Relaxed point defects in Sr2Ti6O11N2 (C2/m)

Each is one defect in a periodic cell, named by the atoms that it adds and removes. Nearby atoms may have rearranged, and its site needn't be the most stable one. Unless it was free, the lattice is the bulk crystal's, which may come from another functional.

Ti in place of one Sr atom (N10O55Sr9Ti31, charge +2), loosely relaxed in r2SCAN:
105
Lattice="6.0362 1.9275 9.1119 1.3809 7.7102 -9.0399 -7.417 9.6377 -0.0719" pbc="T T T"
O -1.162 11.694 -8.222
O -4.264 15.428 -8.079
Sr 0.281 9.646 -7.083
Ti -2.462 11.635 -6.897
N -2.95 13.486 -6.841
O 1.915 7.783 -6.38
O -1.034 7.666 -5.583
O -1.071 11.594 -5.566
Ti 3.243 7.706 -5.154
O -3.754 11.517 -5.193
Ti -4.237 13.513 -5.234
O -3.749 15.423 -5.176
O -2.448 9.608 -3.96
Ti -1.821 7.696 -3.885
Ti -1.984 11.567 -3.939
O -2.428 13.457 -3.894
Ti -1.889 15.411 -3.872
O -2.315 17.338 -3.894
O 2.426 11.601 -3.472
O -5.046 13.493 -3.508
O 2.44 7.747 -3.449
O -0.466 3.844 -2.653
O -0.557 15.332 -2.654
O -0.5 7.783 -2.641
O -0.648 11.564 -2.647
Sr 1.09 5.806 -2.156
N -3.133 7.629 -2.193
Ti -3.624 9.549 -2.177
N 4.211 9.652 -2.159
N -3.28 11.546 -2.209
Ti -3.663 13.518 -2.211
N -3.195 15.411 -2.223
Ti 3.823 7.719 -2.086
Sr 1.145 9.675 -2.1
Ti 3.933 11.601 -2.132
Sr 1.056 13.467 -2.102
Sr -6.38 11.554 -1.976
O -2.006 9.626 -1.076
O -4.975 9.519 -0.953
Ti -1.782 11.553 -1.033
O -1.84 17.341 -1.017
O 2.564 11.682 -0.876
O -1.878 13.424 -0.857
Ti -1.588 3.933 -0.811
O 2.458 3.942 -0.831
O -1.264 5.821 -0.824
Ti -1.697 7.693 -0.84
O 2.397 7.697 -0.848
Ti 5.724 9.658 -0.805
Ti -1.728 15.404 -0.839
O 0.119 11.223 -0.153
O -0.018 0.115 0.05
O -0.028 15.468 -0.002
O -0.001 3.409 0.068
O -0.159 8.46 0.265
O -2.631 7.532 0.751
Ti -5.721 9.658 0.81
Ti 1.922 11.636 0.835
Ti 1.663 15.463 0.848
Ti 1.683 3.85 0.88
O 1.526 5.79 0.94
O 4.861 5.817 0.902
Ti 1.638 7.696 0.896
O 4.876 9.584 0.892
O -5.316 11.531 0.85
O 1.902 9.675 1.022
O -2.069 11.182 1.028
O 1.716 13.481 1.056
Ti -0.443 10.153 1.174
Sr 6.403 7.741 2.033
Sr -1.058 5.83 2.114
Sr -1.071 13.528 2.103
N 3.212 3.855 2.182
Ti -3.803 7.71 2.152
N 3.095 7.682 2.197
N -4.238 9.617 2.206
Ti 3.586 9.613 2.184
Ti -3.743 11.49 2.179
N 3.243 11.581 2.205
Ti 3.612 5.757 2.273
O 0.465 11.283 2.477
O 0.541 3.792 2.672
O 0.501 7.742 2.666
O 0.452 15.433 2.693
O 4.999 5.795 3.524
O -2.478 7.537 3.476
O -2.4 11.758 3.519
Ti 1.839 7.702 3.834
O 2.426 1.926 3.894
Ti 1.873 3.844 3.893
O 2.33 5.783 3.9
O 2.354 9.618 3.904
Ti 1.841 11.483 3.92
O 3.692 3.895 5.224
O 3.697 7.718 5.195
Ti -3.236 11.555 5.162
Ti 4.213 5.802 5.285
O 0.969 11.472 5.51
O 0.979 7.673 5.575
O -1.923 11.577 6.422
Ti 2.348 7.696 6.806
N 2.959 5.864 6.917
Sr -0.442 9.604 7.004
O 4.136 3.857 8.12
O 1.133 7.668 8.221

Ti in place of one Sr atom (N10O55Sr9Ti31, charge +1, atomic moments summing to 0.9 μB), loosely relaxed in r2SCAN:
105
Lattice="6.0362 1.9275 9.1119 1.3809 7.7102 -9.0399 -7.417 9.6377 -0.0719" pbc="T T T"
O -1.164 11.679 -8.221
O -4.264 15.429 -8.084
Sr 0.273 9.644 -7.082
Ti -2.483 11.608 -6.906
N -2.94 13.487 -6.842
O 1.917 7.777 -6.38
O -1.044 7.668 -5.587
O -1.082 11.576 -5.576
Ti 3.253 7.713 -5.158
O -3.761 11.522 -5.198
Ti -4.224 13.503 -5.233
O -3.735 15.424 -5.172
Ti -1.831 7.7 -3.884
O -2.424 9.605 -3.937
Ti -1.964 11.553 -3.924
O -2.406 13.458 -3.893
Ti -1.89 15.407 -3.869
O -2.312 17.342 -3.894
O 2.425 11.608 -3.458
O -5.031 13.486 -3.505
O 2.446 7.737 -3.45
O -0.468 3.844 -2.654
O -0.497 7.764 -2.653
O -0.626 11.549 -2.661
O -0.552 15.35 -2.65
N -3.122 7.63 -2.196
Ti -3.611 9.567 -2.181
N 4.206 9.653 -2.159
N -3.254 11.54 -2.21
Ti -3.635 13.498 -2.206
N -3.189 15.412 -2.229
Sr 1.107 5.793 -2.141
Ti 3.835 7.72 -2.098
Sr 1.128 9.668 -2.064
Ti 3.914 11.6 -2.125
Sr -6.366 11.552 -1.986
Sr 1.027 13.46 -2.037
O -1.984 9.622 -1.032
Ti -1.751 11.54 -0.967
O -1.824 17.35 -1.015
O -4.961 9.524 -0.944
O 2.569 11.675 -0.852
O -1.871 13.441 -0.895
Ti -1.593 3.925 -0.809
O 2.47 3.936 -0.831
O -1.255 5.81 -0.815
Ti -1.68 7.68 -0.842
O 2.427 7.678 -0.85
Ti 5.718 9.666 -0.807
Ti -1.731 15.407 -0.843
O 0.093 11.331 -0.152
O -0.019 0.108 0.047
O -0.028 15.444 0.006
O 0.001 3.403 0.067
O -0.099 8.411 0.166
O -2.6 7.542 0.765
Ti -5.717 9.653 0.809
Ti 1.837 11.607 0.835
Ti 1.685 3.843 0.877
O 1.511 5.785 0.929
O 4.856 5.821 0.901
Ti 1.65 7.683 0.874
O 4.873 9.594 0.895
O -5.331 11.532 0.85
Ti 1.674 15.458 0.851
O 1.899 9.663 1.009
O -2.16 11.3 1.005
O 1.736 13.49 1.04
Ti -0.469 10.051 1.216
Sr 6.393 7.738 2.028
Sr -1.069 5.811 2.104
Ti -3.725 11.499 2.136
Sr -1.046 13.507 2.062
N 3.194 3.86 2.194
Ti -3.798 7.709 2.154
N 3.092 7.678 2.199
N -4.234 9.619 2.201
Ti 3.571 9.628 2.186
N 3.201 11.574 2.227
Ti 3.617 5.756 2.285
O 0.469 11.345 2.524
O 0.481 7.764 2.639
O 0.535 3.792 2.674
O 0.461 15.437 2.692
O 5.001 5.796 3.533
O -2.471 7.548 3.476
O -2.406 11.752 3.52
Ti 1.828 7.707 3.811
O 2.409 1.93 3.909
Ti 1.868 3.838 3.896
O 2.319 5.785 3.898
O 2.337 9.618 3.902
Ti 1.809 11.497 3.889
O 3.687 3.896 5.227
O 3.688 7.715 5.188
Ti -3.24 11.563 5.153
Ti 4.201 5.805 5.292
O 0.992 11.481 5.536
O 0.97 7.684 5.559
O -1.927 11.584 6.419
Ti 2.337 7.702 6.79
N 2.955 5.868 6.92
Sr -0.428 9.621 7.009
O 4.136 3.862 8.118
O 1.129 7.689 8.211

O in place of one N atom (N19O111Sr20Ti60, charge +1), loosely relaxed in r2SCAN:
210
Lattice="-6.0362 9.6377 -9.1119 -6.0362 -9.6377 -9.1119 -14.8341 0 -0.1439" pbc="T T T"
Ti -25.265 -0.001 -17.538
O -14.606 -0.001 -17.409
O -17.682 0 -17.286
Sr -20.527 0 -16.304
Ti -23.34 -1.973 -16.163
Sr -13.15 -1.935 -16.202
Sr -13.15 1.933 -16.203
Ti -23.341 1.973 -16.166
O -23.769 -0.001 -16.107
Ti -15.919 0 -16.085
N -16.328 -1.927 -16.048
N -16.328 1.927 -16.048
O -18.982 -1.933 -15.615
O -18.981 1.932 -15.616
O -11.558 0 -15.535
O -21.924 -1.894 -14.867
O -21.924 1.893 -14.866
O -14.494 -0.001 -14.787
O -17.151 -3.857 -14.375
Ti -17.637 -1.929 -14.408
O -17.152 0 -14.377
Ti -17.637 1.928 -14.408
O -17.15 3.856 -14.375
Ti -10.226 -3.854 -14.326
O -9.736 -1.911 -14.314
Ti -10.259 -0.001 -14.279
O -9.734 1.911 -14.314
Ti -10.226 3.853 -14.325
O -23.209 -3.849 -13.181
O -23.24 0 -13.184
O -23.209 3.848 -13.181
Ti -15.305 -3.856 -13.071
Ti -22.725 -1.925 -13.145
O -15.79 -1.929 -13.104
Ti -15.304 0 -13.07
Ti -22.725 1.925 -13.146
O -15.79 1.928 -13.104
Ti -15.305 3.856 -13.071
O -18.45 -5.786 -12.692
O -18.447 -1.93 -12.692
O -18.447 1.929 -12.692
O -18.45 5.785 -12.692
O -11.03 -3.842 -12.622
O -11.056 -0.001 -12.62
O -11.03 3.842 -12.622
O -21.378 -5.78 -11.933
O -13.962 -3.861 -11.86
O -21.379 -1.921 -11.94
O -13.963 0 -11.86
O -21.379 1.921 -11.939
O -13.962 3.861 -11.86
O -21.378 5.779 -11.933
Ti -17.023 -5.784 -11.395
N -9.198 -5.781 -11.364
N -16.613 -3.858 -11.432
Ti -17.022 -1.929 -11.395
N -9.195 -1.926 -11.36
N -16.615 0 -11.434
Ti -17.022 1.928 -11.395
N -9.196 1.926 -11.359
N -16.613 3.857 -11.432
Ti -17.023 5.784 -11.396
N -9.198 5.781 -11.363
Sr -19.802 -3.851 -11.267
Ti -9.605 -3.852 -11.314
Sr -19.798 0 -11.256
Ti -9.593 0 -11.294
Sr -19.803 3.85 -11.266
Ti -9.604 3.851 -11.314
Sr -12.396 -5.779 -11.168
Sr -12.407 -1.931 -11.155
Sr -12.407 1.931 -11.154
Sr -12.396 5.779 -11.167
O -15.274 -5.787 -10.175
O -15.261 -1.929 -10.193
O -15.261 1.928 -10.193
O -15.274 5.786 -10.175
Ti -15.148 -7.715 -10.057
O -7.85 -7.712 -10.124
O -18.33 -5.799 -10.067
Ti -15.15 -3.856 -10.055
O -7.84 -3.857 -10.122
O -18.325 -1.933 -10.067
Ti -15.153 -0.001 -10.055
O -7.853 -0.001 -10.122
O -18.325 1.933 -10.067
Ti -15.15 3.855 -10.055
O -7.841 3.856 -10.122
O -18.329 5.799 -10.067
Ti -15.15 7.713 -10.056
O -7.848 7.711 -10.124
O -10.914 -7.71 -9.999
Ti -7.742 -5.786 -9.982
O -10.907 -3.854 -9.997
Ti -7.73 -1.933 -9.978
O -10.914 -0.001 -9.999
Ti -7.731 1.931 -9.979
O -10.907 3.854 -9.997
Ti -7.742 5.785 -9.982
O -10.914 7.709 -9.999
O -20.868 -1.934 -9.259
O -20.868 1.934 -9.259
O -13.461 -7.704 -9.173
O -13.453 -3.857 -9.185
O -13.456 0 -9.181
O -13.452 3.856 -9.185
O -13.461 7.704 -9.172
O -6.035 -5.812 -9.111
O -6.035 5.809 -9.111
O -16.019 -7.761 -8.376
Ti -19.186 -5.783 -8.4
O -15.998 -3.854 -8.372
Ti -19.172 -1.928 -8.392
O -16.001 -0.001 -8.373
Ti -19.172 1.929 -8.392
O -15.998 3.853 -8.372
Ti -19.186 5.783 -8.401
O -16.02 7.76 -8.376
Ti -11.755 -7.709 -8.313
O -8.577 -5.781 -8.299
Ti -11.756 -3.855 -8.314
O -8.579 -1.929 -8.3
Ti -11.759 0 -8.311
O -8.579 1.928 -8.3
Ti -11.756 3.855 -8.314
O -8.577 5.781 -8.299
Ti -11.755 7.709 -8.313
O -19.041 -7.73 -8.208
O -11.641 -5.782 -8.176
O -19.058 -3.868 -8.244
O -11.643 -1.927 -8.179
O -19.062 0 -8.249
O -11.643 1.926 -8.179
O -19.058 3.867 -8.244
O -11.641 5.781 -8.176
O -19.046 7.729 -8.209
Sr -14.499 -5.779 -7.21
Sr -14.512 -1.929 -7.202
Sr -14.512 1.928 -7.202
Sr -14.498 5.778 -7.21
Sr -7.104 -3.856 -7.106
Ti -17.3 0 -7.05
Sr -7.101 -0.001 -7.115
Sr -7.104 3.855 -7.107
N -17.686 -5.799 -7.008
Ti -9.882 -5.783 -6.973
Ti -17.294 -3.848 -7.049
N -17.712 -1.93 -7.007
Ti -9.883 -1.928 -6.974
N -17.712 1.93 -7.007
Ti -9.882 1.928 -6.974
Ti -17.294 3.848 -7.049
N -17.687 5.798 -7.009
Ti -9.882 5.782 -6.973
N -10.294 -3.855 -6.934
N -10.297 0 -6.931
N -10.294 3.854 -6.934
O -12.947 -3.856 -6.506
O -12.947 0 -6.503
O -12.947 3.855 -6.506
O -5.521 -5.783 -6.433
O -5.528 -1.93 -6.437
O -5.528 1.929 -6.437
O -5.522 5.782 -6.433
O -8.456 -5.782 -5.673
O -15.878 -3.857 -5.747
O -8.458 -1.927 -5.674
O -15.879 0 -5.746
O -8.457 1.926 -5.674
O -15.879 3.857 -5.748
O -8.456 5.781 -5.673
Ti -11.603 -3.856 -5.297
O -11.116 -1.927 -5.263
Ti -11.601 -0.001 -5.295
O -11.116 1.927 -5.263
Ti -11.603 3.854 -5.297
O -3.699 -3.864 -5.195
Ti -4.186 -1.93 -5.227
O -3.7 0 -5.192
Ti -4.186 1.929 -5.227
O -3.699 3.864 -5.195
O -17.174 -1.929 -4.066
O -17.174 1.929 -4.066
Ti -16.684 -3.856 -4.031
O -9.755 -3.854 -3.991
Ti -9.267 -1.929 -3.959
Ti -16.686 0 -4.033
O -9.754 0 -3.991
Ti -9.267 1.929 -3.959
Ti -16.684 3.856 -4.031
O -9.755 3.853 -3.991
O -12.415 -0.001 -3.573
O -4.996 -1.934 -3.511
O -4.996 1.934 -3.512
O -15.347 0 -2.816
O -7.924 -1.933 -2.746
O -7.924 1.932 -2.746
N -10.577 -1.927 -2.323
Ti -10.981 0 -2.287
N -10.577 1.926 -2.323
Sr -13.767 -1.939 -2.185
Ti -3.576 -1.934 -2.212
N -3.17 0 -2.25
Sr -13.767 1.938 -2.184
Ti -3.577 1.934 -2.212
Sr -6.361 0 -2.062
O -9.213 0 -1.098
O -12.283 -0.001 -0.942
Ti -1.733 -0.001 -0.887
O -14.825 0.004 -0.147

N in place of one O atom (N21O109Sr20Ti60, charge -1), relaxed in r2SCAN:
210
Lattice="-6.0362 9.6377 -9.1119 -6.0362 -9.6377 -9.1119 -14.8341 0 -0.1439" pbc="T T T"
Ti -25.199 -0.001 -17.466
O -14.606 -0.001 -17.41
O -17.675 -0.001 -17.292
Sr -20.572 -0.001 -16.304
Ti -23.326 -1.936 -16.155
Sr -13.109 -1.921 -16.233
Ti -23.327 1.934 -16.156
Sr -13.109 1.919 -16.233
N -23.709 -0.001 -16.135
Ti -15.911 -0.001 -16.089
N -16.33 -1.926 -16.048
N -16.33 1.924 -16.048
O -18.984 -1.922 -15.621
O -11.527 -0.001 -15.568
O -18.984 1.92 -15.621
O -21.902 -1.973 -14.877
O -21.902 1.971 -14.877
O -14.488 -0.001 -14.787
O -17.152 -3.853 -14.378
Ti -17.637 -1.927 -14.414
O -17.148 -0.001 -14.377
Ti -17.637 1.925 -14.414
O -17.152 3.851 -14.378
Ti -10.216 -3.863 -14.335
O -9.74 -1.946 -14.32
Ti -10.179 -0.001 -14.295
O -9.74 1.945 -14.32
Ti -10.216 3.861 -14.335
O -23.232 -3.881 -13.179
N -23.21 -0.001 -13.185
O -23.233 3.88 -13.179
Ti -15.301 -3.853 -13.072
Ti -22.723 -1.877 -13.148
O -15.788 -1.926 -13.109
Ti -15.299 -0.001 -13.07
Ti -22.722 1.876 -13.149
O -15.788 1.925 -13.109
Ti -15.301 3.852 -13.072
O -18.444 -5.781 -12.696
O -18.447 -1.926 -12.698
O -18.447 1.924 -12.698
O -18.444 5.779 -12.696
O -11.038 -3.863 -12.625
O -11.057 -0.001 -12.628
O -11.038 3.861 -12.625
O -21.374 -5.785 -11.938
O -13.954 -3.849 -11.866
O -21.377 -1.938 -11.91
O -13.954 -0.001 -11.861
O -21.377 1.937 -11.91
O -13.954 3.848 -11.866
O -21.374 5.783 -11.938
Ti -17.021 -5.781 -11.399
N -9.193 -5.793 -11.356
N -16.609 -3.853 -11.438
Ti -17.025 -1.925 -11.397
N -16.608 -0.001 -11.439
Ti -9.55 -0.001 -11.38
Ti -17.025 1.924 -11.397
N -16.609 3.851 -11.438
Ti -17.021 5.78 -11.399
N -9.193 5.792 -11.356
Ti -9.593 -3.863 -11.339
N -9.2 -1.941 -11.347
Sr -19.832 -0.001 -11.256
N -9.201 1.939 -11.347
Ti -9.593 3.861 -11.339
Sr -12.384 -5.779 -11.175
Sr -19.815 -3.855 -11.246
Sr -12.355 -1.92 -11.182
Sr -12.355 1.919 -11.181
Sr -19.814 3.854 -11.246
Sr -12.384 5.778 -11.176
O -15.255 -5.78 -10.202
O -15.262 -1.927 -10.194
O -15.262 1.925 -10.195
O -15.255 5.779 -10.202
Ti -15.149 -7.71 -10.057
O -7.836 -7.715 -10.122
O -18.32 -5.779 -10.072
Ti -15.146 -3.853 -10.057
O -7.839 -3.865 -10.116
O -18.33 -1.924 -10.076
Ti -15.144 -0.001 -10.055
O -7.836 -0.001 -10.095
O -18.329 1.923 -10.076
Ti -15.146 3.851 -10.057
O -7.839 3.864 -10.115
O -18.32 5.778 -10.072
Ti -15.15 7.707 -10.057
O -7.835 7.713 -10.122
O -10.906 -7.715 -9.999
Ti -7.731 -5.788 -9.983
O -10.907 -3.868 -10.003
Ti -7.733 -1.933 -9.995
O -10.925 -0.001 -10.011
Ti -7.733 1.931 -9.996
O -10.907 3.868 -10.004
Ti -7.731 5.785 -9.983
O -10.906 7.714 -9.999
O -20.865 -5.789 -9.261
O -20.865 5.786 -9.261
O -13.449 -7.713 -9.191
O -13.452 -3.858 -9.185
O -13.463 -0.001 -9.169
O -13.452 3.856 -9.185
O -13.449 7.712 -9.191
O -6.04 -1.938 -9.097
O -6.039 1.936 -9.097
O -15.995 -7.699 -8.383
Ti -19.167 -5.782 -8.387
O -15.995 -3.852 -8.377
Ti -19.176 -1.926 -8.392
O -16.005 -0.001 -8.379
Ti -11.732 0 -8.357
Ti -19.176 1.926 -8.392
O -15.996 3.85 -8.377
Ti -19.167 5.781 -8.387
O -15.996 7.696 -8.384
O -19.056 -7.707 -8.254
Ti -11.754 -7.712 -8.319
O -8.576 -5.793 -8.299
O -19.06 -3.852 -8.257
Ti -11.748 -3.856 -8.327
O -8.583 -1.941 -8.302
O -19.065 -0.001 -8.254
O -8.583 1.939 -8.302
O -19.06 3.851 -8.257
Ti -11.748 3.856 -8.328
O -8.577 5.791 -8.299
O -19.058 7.706 -8.254
Ti -11.754 7.711 -8.319
O -11.644 -5.787 -8.177
O -11.645 -1.933 -8.177
O -11.645 1.931 -8.178
O -11.644 5.786 -8.177
Sr -14.519 -5.784 -7.193
Sr -14.502 -1.923 -7.205
Sr -7.106 -0.001 -7.155
Sr -14.503 1.921 -7.205
Sr -14.518 5.782 -7.193
Sr -7.097 -3.852 -7.14
Ti -17.298 -3.85 -7.05
Ti -17.298 3.849 -7.05
Sr -7.097 3.851 -7.14
N -17.709 -5.773 -7.015
Ti -9.879 -5.786 -6.976
N -17.714 -1.925 -7.01
Ti -9.882 -1.928 -6.982
Ti -17.299 -0.001 -7.05
N -17.714 1.923 -7.01
Ti -9.882 1.927 -6.982
N -17.709 5.771 -7.015
Ti -9.879 5.785 -6.976
N -10.293 -3.861 -6.937
N -10.289 -0.001 -6.943
N -10.293 3.859 -6.938
O -12.948 -3.858 -6.506
O -12.952 -0.001 -6.495
O -12.949 3.856 -6.506
O -5.526 -5.774 -6.439
O -5.534 -1.924 -6.432
O -5.534 1.922 -6.433
O -5.527 5.772 -6.439
O -15.875 -3.848 -5.751
O -15.874 -0.001 -5.752
O -15.875 3.846 -5.751
O -8.456 -5.787 -5.676
O -8.459 -1.931 -5.678
O -8.459 1.93 -5.678
O -8.456 5.786 -5.676
Ti -11.601 -3.857 -5.303
O -11.116 -1.93 -5.266
Ti -11.603 -0.001 -5.306
O -11.116 1.928 -5.266
Ti -11.601 3.854 -5.303
O -3.703 -3.845 -5.199
Ti -4.187 -1.925 -5.228
O -3.698 -0.001 -5.194
Ti -4.187 1.923 -5.228
O -3.703 3.843 -5.199
O -17.174 -1.925 -4.068
O -17.174 1.923 -4.068
Ti -16.687 -3.862 -4.034
O -9.75 -3.858 -3.997
Ti -9.266 -1.927 -3.964
Ti -16.682 -0.001 -4.034
O -9.747 -0.001 -3.996
Ti -9.266 1.926 -3.964
Ti -16.687 3.861 -4.034
O -9.75 3.857 -3.997
O -12.406 -0.001 -3.582
O -4.995 -1.924 -3.51
O -4.995 1.922 -3.51
O -7.919 -1.93 -2.757
O -15.332 -0.001 -2.831
O -7.919 1.929 -2.757
N -10.573 -1.93 -2.326
Ti -10.991 -0.001 -2.278
N -3.151 -0.001 -2.251
N -10.573 1.929 -2.326
Ti -3.566 -1.924 -2.214
Ti -3.566 1.922 -2.214
Sr -13.767 -1.924 -2.116
Sr -6.356 -0.001 -2.062
Sr -13.767 1.923 -2.116
O -9.22 -0.001 -1.084
O -12.282 -0.001 -0.953
Ti -1.683 -0.001 -0.869
O -14.823 0 -0.158
